Relaxed point defects in RbYTe2 (R-3m)

Each is one defect in a periodic cell, named by the atoms that it adds and removes. Nearby atoms may have rearranged, and its site needn't be the most stable one. Unless it was free, the lattice is the bulk crystal's, which may come from another functional.

Te in place of one Y atom (Rb12Te25Y11, charge -3), loosely relaxed in r2SCAN+rVV10:
48
Lattice="-8.9777 2.5916 -8.4343 -2.2444 -9.0708 -8.4343 -11.2222 1.2958 8.4343" pbc="T T T"
Y -11.171 -3.85 -12.629
Te -8.946 -2.545 -10.97
Te -11.199 -6.458 -10.912
Te -6.782 -6.438 -10.929
Te -13.369 -2.558 -10.907
Rb -17.874 -5.171 -8.435
Rb -4.578 -5.163 -8.358
Rb -13.382 -5.117 -8.368
Rb -15.619 -1.241 -8.408
Rb -11.141 -1.195 -8.427
Rb -8.998 -5.174 -8.336
Rb -6.755 -1.481 -8.34
Te -8.607 -7.845 -5.989
Te -11.164 -3.715 -5.955
Te -4.388 -7.765 -5.879
Te -20.195 -3.903 -5.936
Te -15.698 -3.849 -5.92
Te -13.425 0.002 -5.866
Te -8.944 0.021 -5.873
Te -6.69 -3.9 -5.825
Te -11.984 -7.544 -5.004
Y -18.006 -2.571 -4.264
Y -13.393 -2.653 -4.209
Y -8.997 -2.672 -4.155
Y -4.44 -2.565 -4.187
Y -11.19 1.306 -4.202
Y -6.728 1.291 -4.188
Y -15.722 1.376 -4.213
Y -6.731 -6.487 -4.121
Y -15.665 -6.365 -4.117
Te -15.786 -1.355 -2.666
Te -11.181 -1.265 -2.461
Te -6.697 -1.257 -2.471
Te -2.166 -1.244 -2.532
Te -13.393 2.561 -2.452
Te -8.846 -5.143 -2.426
Te -13.606 -5.028 -2.36
Te -17.772 2.305 -2.226
Rb -13.784 -0.274 -0.279
Rb -13.353 -7.748 -0.063
Rb -11.191 -3.913 -0.042
Rb -4.321 -0.032 -0.024
Rb -8.988 0.109 0.133
Te -12.09 1.211 2.059
Te -13.439 -2.591 2.539
Te -8.958 -2.591 2.459
Te -15.776 1.297 2.543
Y -11.063 -1.046 4.14

Te in place of one Y atom (Rb12Te25Y11, charge -5), relaxed in r2SCAN+rVV10:
48
Lattice="-8.9777 2.5916 -8.4343 -2.2444 -9.0708 -8.4343 -11.2222 1.2958 8.4343" pbc="T T T"
Y -11.179 -3.83 -12.649
Te -6.783 -6.447 -10.953
Te -8.977 -2.537 -11.006
Te -11.251 -6.447 -10.911
Te -13.381 -2.547 -10.9
Rb -17.927 -5.196 -8.443
Rb -4.579 -5.179 -8.408
Rb -13.448 -5.102 -8.386
Rb -9.031 -5.11 -8.409
Rb -11.147 -1.152 -8.431
Rb -6.859 -1.755 -8.207
Te -8.304 -7.742 -6.305
Te -15.74 -3.823 -5.965
Te -11.199 -3.707 -5.974
Te -4.34 -7.789 -5.888
Te -20.204 -3.905 -5.938
Te -8.975 0.008 -5.854
Te -13.507 0.055 -5.851
Te -6.698 -3.946 -5.75
Y -15.714 -6.431 -4.298
Y -15.959 1.676 -4.265
Y -6.721 -6.517 -4.154
Y -17.998 -2.557 -4.244
Y -13.448 -2.635 -4.215
Y -4.446 -2.568 -4.191
Y -11.244 1.295 -4.211
Y -6.76 1.305 -4.169
Y -9.039 -2.68 -4.133
Te -15.789 -1.294 -2.673
Te -2.139 -1.256 -2.604
Te -13.629 -5.103 -2.478
Te -6.724 -1.251 -2.455
Te -13.457 2.598 -2.49
Te -8.846 -5.133 -2.413
Te -11.223 -1.254 -2.438
Te -17.913 2.007 -1.867
Rb -13.845 -0.124 -0.189
Rb -13.384 -7.734 -0.058
Rb -11.258 -3.92 -0.069
Rb -4.191 -0.141 -0.148
Rb -6.658 -3.806 0.031
Rb -8.972 0.194 0.229
Te -11.874 1.279 2.076
Te -9.002 -2.635 2.423
Te -13.446 -2.553 2.525
Te -15.867 1.277 2.546
Te -8.959 1.278 3.819
Y -10.933 -0.917 4.156

Te in place of one Y atom (Rb12Te25Y11, charge -2, atomic moments summing to 0.6 μB), relaxed in r2SCAN+rVV10:
48
Lattice="-8.9777 2.5916 -8.4343 -2.2444 -9.0708 -8.4343 -11.2222 1.2958 8.4343" pbc="T T T"
Y -11.183 -3.846 -12.65
Te -8.962 -2.52 -10.978
Te -11.22 -6.447 -10.923
Te -6.828 -6.416 -10.9
Te -13.376 -2.538 -10.928
Rb -4.527 -5.177 -8.388
Rb -17.89 -5.141 -8.429
Rb -13.424 -5.073 -8.413
Rb -9.013 -5.145 -8.358
Rb -11.157 -1.207 -8.427
Rb -6.759 -1.474 -8.323
Te -8.685 -7.856 -5.975
Te -11.192 -3.769 -5.96
Te -4.448 -7.762 -5.885
Te -20.2 -3.889 -5.931
Te -15.73 -3.836 -5.908
Te -13.435 -0.006 -5.88
Te -8.958 0.016 -5.888
Te -6.69 -3.907 -5.848
Te -11.68 -7.622 -4.818
Y -13.396 -2.668 -4.217
Y -9.01 -2.675 -4.18
Y -17.999 -2.561 -4.24
Y -4.442 -2.551 -4.204
Y -15.7 1.303 -4.213
Y -11.202 1.302 -4.203
Y -6.751 1.296 -4.199
Y -6.722 -6.451 -4.101
Y -15.77 -6.342 -4.104
Te -15.752 -1.35 -2.592
Te -8.872 -5.152 -2.459
Te -13.59 -5.125 -2.455
Te -11.199 -1.276 -2.474
Te -6.709 -1.263 -2.497
Te -2.167 -1.25 -2.545
Te -13.418 2.573 -2.468
Te -17.797 2.302 -2.23
Rb -13.693 -0.166 -0.186
Rb -11.217 -3.928 -0.069
Rb -13.397 -7.751 -0.035
Rb -6.657 -3.839 0.001
Rb -4.362 -0.041 -0.042
Rb -8.993 0.073 0.075
Te -11.851 1.302 2.193
Te -13.427 -2.57 2.522
Te -8.951 -2.608 2.453
Te -15.746 1.321 2.53
Y -11.065 -1.116 4.134

Rb in place of one Te atom (Rb13Te23Y12, charge +1), relaxed in r2SCAN+rVV10:
48
Lattice="-8.9777 2.5916 -8.4343 -2.2444 -9.0708 -8.4343 -11.2222 1.2958 8.4343" pbc="T T T"
Y -11.203 -3.476 -12.931
Te -13.387 -2.644 -10.973
Rb -11.308 -6.468 -10.866
Te -6.799 -6.527 -10.935
Te -9.057 -2.623 -10.943
Rb -17.968 -5.151 -8.454
Rb -4.494 -5.222 -8.435
Rb -11.192 -1.262 -8.421
Rb -6.768 -1.283 -8.432
Rb -13.673 -5.064 -8.278
Rb -8.802 -5.085 -8.291
Te -13.7 -0.136 -6.074
Te -8.968 -7.788 -5.959
Te -11.227 -3.876 -5.961
Te -15.789 -3.876 -5.87
Te -6.671 -3.859 -5.894
Te -4.377 -7.836 -5.798
Te -20.275 -3.932 -5.842
Te -8.972 0.121 -5.796
Y -11.597 1.075 -4.509
Y -6.379 1.109 -4.473
Y -15.657 -6.476 -4.195
Y -11.215 -6.477 -4.243
Y -6.735 -6.471 -4.234
Y -13.502 -2.646 -4.193
Y -8.966 -2.604 -4.233
Y -4.446 -2.567 -4.166
Y -15.772 1.294 -4.194
Y -17.987 -2.611 -4.137
Te -11.183 -1.258 -2.579
Te -13.41 2.603 -2.575
Te -13.445 -5.186 -2.477
Te -8.971 -5.185 -2.547
Te -15.73 -1.304 -2.47
Te -2.213 -1.278 -2.491
Te -6.736 -1.217 -2.536
Te -17.948 2.61 -2.476
Rb -13.363 0.064 -0.169
Rb -6.824 -3.946 -0.102
Rb -13.458 -7.771 -0.002
Rb -11.192 -3.919 -0.022
Rb -4.449 0.007 0.011
Rb -8.973 -0.228 0.146
Te -13.43 -2.366 2.346
Te -15.506 1.216 2.36
Te -11.199 1.311 2.496
Te -9.005 -2.66 2.564
Y -11.191 -1.246 4.236

Rb in place of one Te atom (Rb13Te23Y12, charge +3), relaxed in r2SCAN+rVV10:
48
Lattice="-8.9777 2.5916 -8.4343 -2.2444 -9.0708 -8.4343 -11.2222 1.2958 8.4343" pbc="T T T"
Y -11.198 -3.435 -12.981
Rb -11.27 -6.456 -10.989
Te -13.359 -2.666 -10.971
Te -6.85 -6.547 -10.933
Te -9.098 -2.658 -10.935
Rb -22.422 -5.175 -8.432
Rb -17.963 -5.159 -8.449
Rb -4.5 -5.222 -8.432
Rb -11.195 -1.253 -8.403
Rb -6.775 -1.289 -8.433
Rb -13.661 -5.058 -8.269
Rb -8.806 -5.088 -8.262
Te -13.736 -0.159 -6.083
Te -8.956 -7.798 -5.934
Te -15.801 -3.887 -5.855
Te -11.229 -3.862 -5.933
Te -6.652 -3.84 -5.875
Te -4.373 -7.831 -5.789
Te -20.293 -3.944 -5.789
Te -8.969 0.125 -5.79
Y -11.631 1.055 -4.566
Y -6.343 1.089 -4.526
Y -15.638 -6.476 -4.175
Y -11.195 -6.467 -4.244
Y -6.723 -6.467 -4.237
Y -13.528 -2.657 -4.187
Y -8.963 -2.591 -4.234
Y -15.795 1.274 -4.188
Y -17.998 -2.613 -4.135
Y -4.453 -2.575 -4.143
Te -8.972 -5.183 -2.553
Te -11.185 -1.201 -2.583
Te -13.358 2.58 -2.583
Te -13.437 -5.189 -2.492
Te -15.739 -1.312 -2.48
Te -2.216 -1.281 -2.485
Te -6.737 -1.183 -2.536
Te -17.943 2.614 -2.492
Rb -13.379 0.058 -0.18
Rb -6.837 -3.954 -0.112
Rb -11.202 -3.905 -0.021
Rb -4.436 -0.001 0.029
Rb -8.965 -0.221 0.156
Te -13.441 -2.318 2.355
Te -15.472 1.186 2.367
Te -11.192 1.314 2.498
Te -9.022 -2.663 2.576
Y -11.183 -1.233 4.256

Rb in place of one Te atom (Rb13Te23Y12, charge +2, atomic moments summing to 0.6 μB), relaxed in r2SCAN+rVV10:
48
Lattice="-8.9777 2.5916 -8.4343 -2.2444 -9.0708 -8.4343 -11.2222 1.2958 8.4343" pbc="T T T"
Y -11.2 -3.474 -12.944
Te -13.381 -2.649 -10.978
Rb -11.298 -6.469 -10.881
Te -6.815 -6.536 -10.936
Te -9.072 -2.633 -10.941
Rb -17.97 -5.152 -8.454
Rb -4.491 -5.222 -8.438
Rb -11.194 -1.258 -8.416
Rb -6.769 -1.282 -8.438
Rb -13.668 -5.061 -8.278
Rb -8.806 -5.086 -8.282
Te -13.706 -0.14 -6.068
Te -8.963 -7.791 -5.948
Te -15.793 -3.88 -5.863
Te -11.227 -3.87 -5.948
Te -6.664 -3.85 -5.885
Te -4.383 -7.831 -5.797
Te -20.276 -3.935 -5.821
Te -8.968 0.114 -5.802
Y -11.595 1.071 -4.522
Y -6.374 1.106 -4.491
Y -15.65 -6.477 -4.189
Y -11.207 -6.472 -4.248
Y -6.731 -6.47 -4.236
Y -13.509 -2.649 -4.191
Y -8.968 -2.598 -4.234
Y -4.452 -2.569 -4.159
Y -15.78 1.288 -4.193
Y -17.991 -2.61 -4.136
Te -8.974 -5.185 -2.551
Te -11.186 -1.244 -2.573
Te -13.395 2.592 -2.578
Te -13.443 -5.188 -2.491
Te -15.729 -1.305 -2.48
Te -2.217 -1.28 -2.492
Te -6.737 -1.208 -2.54
Te -17.947 2.613 -2.491
Rb -13.369 0.06 -0.167
Rb -6.826 -3.945 -0.103
Rb -13.452 -7.769 -0.004
Rb -11.196 -3.917 -0.024
Rb -4.443 0.004 0.017
Rb -8.97 -0.226 0.147
Te -13.435 -2.353 2.359
Te -15.495 1.208 2.367
Te -11.196 1.313 2.493
Te -9.013 -2.661 2.569
Y -11.188 -1.24 4.243

Rb in place of one Y atom (Rb13Te24Y11, charge -2), relaxed in r2SCAN+rVV10:
48
Lattice="-8.9777 2.5916 -8.4343 -2.2444 -9.0708 -8.4343 -11.2222 1.2958 8.4343" pbc="T T T"
Y -11.214 -3.898 -12.657
Te -6.771 -6.47 -10.964
Te -8.986 -2.637 -10.968
Te -11.222 -6.481 -10.93
Te -13.411 -2.593 -10.947
Rb -17.978 -5.184 -8.501
Rb -11.179 -1.172 -8.491
Rb -13.438 -5.185 -8.377
Rb -9.015 -5.207 -8.377
Rb -4.618 -5.159 -8.386
Rb -6.774 -1.422 -8.384
Rb -15.572 -1.221 -8.38
Te -8.725 -7.905 -6.034
Te -15.726 -3.878 -5.957
Te -11.206 -3.607 -6.035
Te -4.449 -7.787 -5.906
Te -20.196 -3.889 -5.949
Te -6.744 -3.896 -5.876
Te -13.434 0.017 -5.882
Te -8.965 0.042 -5.907
Y -15.696 -6.467 -4.253
Rb -11.221 -6.481 -4.221
Y -6.748 -6.495 -4.186
Y -17.966 -2.603 -4.239
Y -13.454 -2.608 -4.219
Y -8.997 -2.597 -4.188
Y -4.486 -2.593 -4.221
Y -15.717 1.312 -4.219
Y -11.209 1.301 -4.202
Y -6.736 1.305 -4.219
Te -15.741 -1.315 -2.56
Te -2.23 -1.291 -2.563
Te -11.22 -1.274 -2.481
Te -6.704 -1.253 -2.514
Te -13.443 2.579 -2.481
Te -13.718 -5.057 -2.408
Te -8.735 -5.044 -2.377
Te -17.969 2.309 -2.405
Rb -13.426 -7.754 -0.066
Rb -11.231 -3.909 -0.063
Rb -13.6 -0.078 -0.062
Rb -4.359 -0.027 -0.057
Rb -8.962 0.019 0.056
Te -11.463 1.153 2.371
Te -13.489 -2.636 2.506
Te -8.973 -2.617 2.477
Te -15.762 1.295 2.508
Y -11.199 -1.294 4.183

Y in place of one Te atom (Rb12Te23Y13, charge +1, atomic moments summing to 1.6 μB), relaxed in r2SCAN+rVV10:
48
Lattice="-8.9777 2.5916 -8.4343 -2.2444 -9.0708 -8.4343 -11.2222 1.2958 8.4343" pbc="T T T"
Rb -11.22 -6.48 -16.821
Te -13.324 -5.261 -14.105
Y -11.239 -3.354 -12.746
Y -11.168 -6.447 -11.89
Te -6.681 -6.509 -10.896
Te -13.481 -2.528 -10.92
Te -8.98 -2.531 -10.895
Rb -13.487 -5.162 -8.431
Rb -8.976 -5.182 -8.398
Rb -4.464 -5.217 -8.376
Rb -18.043 -5.14 -8.384
Rb -6.75 -1.258 -8.377
Rb -11.188 -1.244 -8.367
Te -13.706 -0.138 -6.05
Te -8.954 -7.789 -5.916
Te -15.768 -3.915 -5.903
Te -11.221 -3.86 -5.915
Te -6.725 -3.883 -5.917
Te -20.332 -3.963 -5.674
Te -8.973 0.161 -5.671
Y -11.662 1.04 -4.306
Y -6.28 1.014 -4.31
Y -15.626 -6.488 -4.21
Y -11.201 -6.468 -4.239
Y -6.739 -6.472 -4.204
Y -13.529 -2.666 -4.208
Y -17.981 -2.605 -4.155
Y -8.973 -2.601 -4.203
Y -4.467 -2.58 -4.212
Y -15.804 1.279 -4.207
Te -13.441 -5.205 -2.489
Te -8.991 -5.192 -2.524
Te -11.242 -1.385 -2.513
Te -15.73 -1.307 -2.486
Te -6.683 -1.342 -2.485
Te -2.233 -1.289 -2.507
Te -17.96 2.622 -2.489
Te -13.55 2.619 -2.512
Rb -13.346 0.07 -0.155
Rb -6.863 -3.964 -0.04
Rb -8.969 -0.028 0.002
Rb -11.226 -3.988 0.051
Rb -4.426 0.005 0.068
Te -13.416 -2.331 2.343
Te -15.461 1.208 2.344
Te -9.028 -2.626 2.532
Te -11.171 1.326 2.493
Y -11.188 -1.218 4.225

Y in place of one Te atom (Rb12Te23Y13, charge +3, atomic moments summing to 1.2 μB), relaxed in r2SCAN+rVV10:
48
Lattice="-8.9777 2.5916 -8.4343 -2.2444 -9.0708 -8.4343 -11.2222 1.2958 8.4343" pbc="T T T"
Y -10.871 -3.124 -12.852
Y -12.072 -5.996 -12.144
Te -13.254 -2.861 -11.06
Te -6.656 -6.468 -10.81
Te -8.851 -2.415 -10.844
Rb -15.808 -1.513 -8.536
Rb -17.951 -5.211 -8.398
Rb -8.999 -5.177 -8.447
Rb -11.181 -1.277 -8.389
Rb -8.926 2.5 -8.409
Rb -6.709 -1.196 -8.32
Rb -13.498 -5.082 -8.249
Te -4.436 -7.682 -6.095
Te -13.777 -0.28 -6.121
Te -8.959 -7.811 -5.959
Te -15.834 -3.965 -5.86
Te -11.191 -3.844 -5.887
Te -6.717 -3.821 -5.91
Te -20.408 -3.994 -5.563
Te -9.017 0.227 -5.551
Y -6.717 -6.463 -4.372
Y -11.71 0.563 -4.353
Y -15.762 1.266 -4.288
Y -11.174 -6.468 -4.242
Y -13.581 -2.808 -4.171
Y -4.459 -2.57 -4.201
Y -15.671 -6.522 -4.125
Y -8.958 -2.661 -4.128
Y -17.929 -2.581 -4.093
Y -6.497 1.16 -4.001
Te -13.1 2.61 -2.663
Te -13.431 -5.288 -2.451
Te -8.92 -5.283 -2.547
Te -2.213 -1.349 -2.483
Te -15.679 -1.24 -2.498
Te -17.826 2.629 -2.496
Te -11.303 -1.56 -2.385
Te -6.685 -1.417 -2.413
Rb -13.454 0.239 -0.109
Rb -15.628 -3.741 -0.001
Rb -4.463 -0.072 0.03
Rb -9.006 -0.028 -0.028
Rb -11.203 -4.107 0.09
Te -13.387 -2.162 2.309
Te -9.012 -2.646 2.527
Te -11.187 1.377 2.505
Te -15.683 1.314 2.577
Y -11.089 -1.105 4.234

Y in place of one Te atom (Rb12Te23Y13, charge +5), relaxed in r2SCAN+rVV10:
48
Lattice="-8.9777 2.5916 -8.4343 -2.2444 -9.0708 -8.4343 -11.2222 1.2958 8.4343" pbc="T T T"
Y -11.114 -3.133 -12.857
Y -11.391 -6.405 -12.504
Te -13.369 -2.711 -10.98
Te -9.003 -2.554 -10.88
Te -6.72 -6.502 -10.848
Rb -17.938 -5.215 -8.413
Rb -11.231 -1.267 -8.396
Rb -6.723 -1.27 -8.381
Rb -13.569 -5.09 -8.292
Rb -8.905 -5.132 -8.325
Te -13.843 -0.236 -6.115
Te -8.951 -7.798 -5.925
Te -11.216 -3.848 -5.904
Te -6.702 -3.848 -5.853
Te -4.372 -7.827 -5.785
Te -15.821 -3.927 -5.838
Te -20.369 -3.998 -5.56
Te -8.968 0.201 -5.595
Y -11.872 0.861 -4.476
Y -6.13 0.985 -4.272
Y -11.21 -6.476 -4.242
Y -6.816 -6.439 -4.216
Y -13.549 -2.731 -4.174
Y -15.838 1.289 -4.201
Y -15.581 -6.491 -4.137
Y -8.994 -2.7 -4.148
Y -4.471 -2.589 -4.124
Y -17.886 -2.545 -4.05
Te -13.335 2.606 -2.589
Te -9.011 -5.235 -2.493
Te -11.227 -1.289 -2.539
Te -6.739 -1.29 -2.463
Te -2.229 -1.3 -2.461
Te -17.915 2.634 -2.454
Te -13.418 -5.211 -2.442
Te -15.682 -1.264 -2.445
Rb -13.336 0.145 -0.165
Rb -6.888 -4.039 -0.091
Rb -11.223 -3.913 0.027
Rb -15.675 -3.843 0.036
Rb -4.465 -0.039 0.039
Rb -20.169 3.865 -0.013
Rb -8.984 -0.138 0.109
Te -13.422 -2.191 2.343
Te -15.447 1.175 2.408
Te -11.18 1.336 2.506
Te -9.044 -2.66 2.579
Y -11.141 -1.152 4.282

Y in place of one Te atom (Rb12Te23Y13, charge -1), loosely relaxed in r2SCAN+rVV10:
48
Lattice="-8.9777 2.5916 -8.4343 -2.2444 -9.0708 -8.4343 -11.2222 1.2958 8.4343" pbc="T T T"
Y -11.478 -3.56 -12.794
Y -9.993 -5.775 -11.322
Te -6.898 -6.515 -10.959
Te -9.094 -2.714 -10.96
Te -13.578 -2.542 -10.87
Rb -18.008 -5.176 -8.384
Rb -13.45 -5.188 -8.446
Rb -4.542 -5.205 -8.434
Rb -11.273 -1.35 -8.43
Rb -15.754 -1.319 -8.371
Rb -6.778 -1.331 -8.435
Rb -9.013 2.571 -8.363
Rb -8.894 -5.132 -8.102
Te -9.034 -7.801 -5.867
Te -4.598 -7.771 -5.927
Te -15.729 -3.892 -5.887
Te -11.274 -3.923 -5.866
Te -6.71 -3.873 -5.883
Te -9.024 -0.093 -5.932
Te -13.44 0.014 -5.864
Te -20.337 -3.968 -5.772
Y -6.572 0.912 -4.359
Y -15.777 -6.512 -4.195
Y -11.29 -6.518 -4.156
Y -6.762 -6.457 -4.181
Y -17.946 -2.582 -4.232
Y -13.473 -2.602 -4.175
Y -8.974 -2.623 -4.181
Y -4.494 -2.594 -4.194
Y -15.723 1.299 -4.175
Y -11.148 1.336 -4.184
Te -13.519 -5.187 -2.466
Te -9.022 -5.207 -2.473
Te -15.754 -1.318 -2.483
Te -11.211 -1.282 -2.503
Te -2.241 -1.295 -2.452
Te -17.987 2.549 -2.465
Te -13.445 2.595 -2.504
Te -6.745 -1.414 -2.435
Rb -13.403 0.037 -0.08
Rb -11.239 -3.934 0.049
Rb -8.977 0.026 -0.014
Rb -4.563 -0.015 0.005
Te -13.461 -2.424 2.374
Te -15.561 1.212 2.373
Te -8.989 -2.6 2.547
Te -11.249 1.28 2.55
Y -11.285 -1.334 4.239

Y in place of one Te atom (Rb12Te23Y13, charge -3), loosely relaxed in r2SCAN+rVV10:
48
Lattice="-8.9777 2.5916 -8.4343 -2.2444 -9.0708 -8.4343 -11.2222 1.2958 8.4343" pbc="T T T"
Y -11.213 -3.987 -12.706
Te -6.756 -6.494 -10.906
Te -13.395 -2.663 -10.921
Te -9.014 -2.615 -10.919
Rb -17.874 -5.202 -8.467
Rb -11.208 -1.297 -8.458
Rb -9.042 -5.216 -8.44
Rb -13.567 -4.935 -8.095
Te -4.489 -7.649 -6.155
Te -13.62 -0.095 -6.118
Te -8.864 -0.049 -6.118
Te -20.161 -3.881 -5.985
Te -8.923 -7.747 -5.895
Te -6.715 -3.879 -5.934
Te -11.17 -3.846 -5.874
Te -15.767 -3.842 -5.823
Y -11.273 1.28 -4.787
Y -6.631 -6.482 -4.255
Y -15.729 -6.47 -4.195
Y -11.208 -6.471 -4.201
Y -4.474 -2.609 -4.212
Y -13.397 -2.499 -4.189
Y -8.922 -2.504 -4.239
Y -15.606 1.318 -4.212
Y -6.796 1.347 -4.243
Y -17.994 -2.614 -4.137
Te -8.932 -5.157 -2.538
Te -13.425 -5.125 -2.504
Te -2.224 -1.295 -2.501
Te -15.655 -1.246 -2.5
Te -6.722 -1.243 -2.501
Te -11.105 -1.002 -2.544
Te -17.889 2.596 -2.514
Te -13.193 2.558 -2.548
Y -10.07 2.035 -2.154
Rb -13.405 -7.742 -0.068
Rb -6.812 -3.945 -0.057
Rb -15.711 -3.789 -0.064
Rb -17.888 -0.043 -0.057
Rb -11.195 -3.811 -0.036
Rb -4.484 0 -0.032
Rb -13.457 0.001 0.052
Rb -8.802 -0.191 0.28
Te -13.452 -2.621 2.495
Te -15.72 1.309 2.511
Te -11.204 1.299 2.501
Te -8.96 -2.662 2.592
Y -11.218 -1.324 4.226

Y in place of one Te atom (Rb12Te23Y13, charge +2, atomic moments summing to 1.9 μB), relaxed in r2SCAN+rVV10:
48
Lattice="-8.9777 2.5916 -8.4343 -2.2444 -9.0708 -8.4343 -11.2222 1.2958 8.4343" pbc="T T T"
Rb -11.209 -6.473 -16.827
Te -13.315 -5.26 -14.106
Y -11.204 -3.32 -12.756
Y -11.234 -6.485 -12.059
Te -6.681 -6.509 -10.875
Te -13.462 -2.557 -10.914
Te -8.979 -2.532 -10.876
Rb -18.022 -5.154 -8.395
Rb -8.938 -5.163 -8.382
Rb -4.459 -5.205 -8.373
Rb -13.541 -5.125 -8.383
Rb -6.738 -1.258 -8.374
Rb -11.197 -1.236 -8.373
Te -13.756 -0.167 -6.083
Te -8.953 -7.789 -5.926
Te -15.786 -3.913 -5.886
Te -11.221 -3.861 -5.924
Te -6.715 -3.879 -5.9
Te -8.967 0.168 -5.669
Te -20.341 -3.968 -5.645
Y -11.724 1.004 -4.386
Y -6.233 1.03 -4.319
Y -15.613 -6.488 -4.193
Y -11.2 -6.469 -4.241
Y -6.745 -6.468 -4.201
Y -13.534 -2.674 -4.204
Y -8.972 -2.609 -4.2
Y -4.469 -2.582 -4.189
Y -15.815 1.279 -4.205
Y -17.964 -2.596 -4.123
Te -13.434 -5.2 -2.483
Te -8.996 -5.195 -2.527
Te -15.72 -1.299 -2.478
Te -11.23 -1.34 -2.524
Te -6.696 -1.311 -2.478
Te -2.231 -1.287 -2.496
Te -17.952 2.624 -2.48
Te -13.508 2.606 -2.525
Rb -13.348 0.069 -0.156
Rb -6.887 -3.978 -0.06
Rb -11.229 -3.962 0.04
Rb -8.964 -0.093 0.05
Rb -4.421 -0.008 0.062
Te -13.424 -2.312 2.356
Te -15.45 1.192 2.358
Te -9.036 -2.64 2.549
Te -11.171 1.326 2.486
Y -11.181 -1.205 4.242

Y in place of one Te atom (Rb12Te23Y13, charge +4, atomic moments summing to 0.7 μB), relaxed in r2SCAN+rVV10:
48
Lattice="-8.9777 2.5916 -8.4343 -2.2444 -9.0708 -8.4343 -11.2222 1.2958 8.4343" pbc="T T T"
Te -9.279 -5.317 -13.854
Y -10.774 -3.023 -12.763
Y -12.254 -5.868 -12.433
Te -13.243 -2.909 -11.104
Te -6.68 -6.522 -10.8
Te -8.789 -2.374 -10.75
Rb -15.828 -1.505 -8.541
Rb -17.896 -5.219 -8.427
Rb -8.908 -5.134 -8.362
Rb -11.207 -1.272 -8.38
Rb -8.94 2.496 -8.401
Rb -13.536 -5.034 -8.228
Te -4.616 -7.619 -6.299
Te -13.803 -0.309 -6.116
Te -8.995 -7.825 -5.975
Te -11.196 -3.828 -5.886
Te -6.709 -3.784 -5.903
Te -15.866 -3.965 -5.83
Te -9.025 0.316 -5.438
Y -6.768 -6.444 -4.416
Y -11.752 0.486 -4.316
Y -15.786 1.257 -4.303
Y -11.178 -6.461 -4.24
Y -13.595 -2.826 -4.165
Y -4.421 -2.605 -4.206
Y -15.632 -6.523 -4.106
Y -8.972 -2.668 -4.122
Y -6.336 1.068 -4.132
Y -17.918 -2.589 -4.026
Te -13.028 2.634 -2.698
Te -8.92 -5.28 -2.552
Te -6.689 -1.402 -2.452
Te -2.211 -1.359 -2.472
Te -15.663 -1.215 -2.494
Te -17.806 2.65 -2.483
Te -13.428 -5.291 -2.433
Te -11.301 -1.613 -2.346
Rb -13.4 0.243 -0.14
Rb -15.609 -3.665 -0.032
Rb -4.539 -0.162 0
Rb -11.219 -4.17 0.124
Rb -9.034 -0.163 0.05
Rb -17.888 0.144 0.131
Te -13.351 -2.149 2.305
Te -15.565 1.264 2.512
Te -11.175 1.392 2.5
Te -9.042 -2.692 2.561
Y -11.07 -1.068 4.258

Y in place of one Rb atom (Rb11Te24Y13, charge +2), relaxed in r2SCAN+rVV10:
48
Lattice="-8.9777 2.5916 -8.4343 -2.2444 -9.0708 -8.4343 -11.2222 1.2958 8.4343" pbc="T T T"
Y -11.214 -3.889 -12.766
Te -11.227 -6.481 -11.09
Te -6.808 -6.454 -11.002
Te -13.469 -2.66 -11.032
Te -8.989 -2.672 -11
Rb -17.778 -5.192 -8.441
Rb -13.433 -5.247 -8.436
Rb -9.043 -5.221 -8.423
Rb -4.545 -5.087 -8.436
Rb -11.304 -1.456 -8.434
Rb -6.677 -1.394 -8.436
Te -20.332 -3.965 -6.255
Te -4.349 -7.862 -6.248
Te -8.981 0.159 -6.248
Te -6.731 -3.889 -5.925
Te -13.512 -0.031 -5.909
Te -9.052 -7.79 -5.842
Te -15.655 -3.923 -5.839
Te -11.275 -3.945 -5.845
Y -6.763 -6.477 -4.269
Y -17.937 -2.581 -4.253
Y -8.989 -2.615 -4.272
Y -11.205 1.302 -4.348
Y -6.732 1.303 -4.331
Y -13.457 -2.569 -4.166
Y -4.512 -2.606 -4.187
Y -15.686 1.292 -4.168
Y -15.713 -6.489 -4.106
Y -11.24 -6.489 -4.089
Te -6.788 -1.263 -2.596
Te -11.171 -1.242 -2.593
Te -13.393 2.605 -2.597
Te -8.934 -5.156 -2.527
Te -15.715 -1.298 -2.514
Te -13.465 -5.346 -2.189
Te -2.11 -1.22 -2.179
Te -18.094 2.674 -2.191
Rb -6.734 -3.889 -0.002
Rb -11.143 -3.73 -0.004
Rb -13.403 0.032 -0.012
Rb -4.673 0.006 -0.002
Y -0.003 -0.002 -0.004
Rb -9.013 0.06 0.001
Te -13.455 -2.511 2.564
Te -8.979 -2.526 2.593
Te -15.638 1.268 2.565
Te -11.219 1.296 2.65
Y -11.23 -1.295 4.329
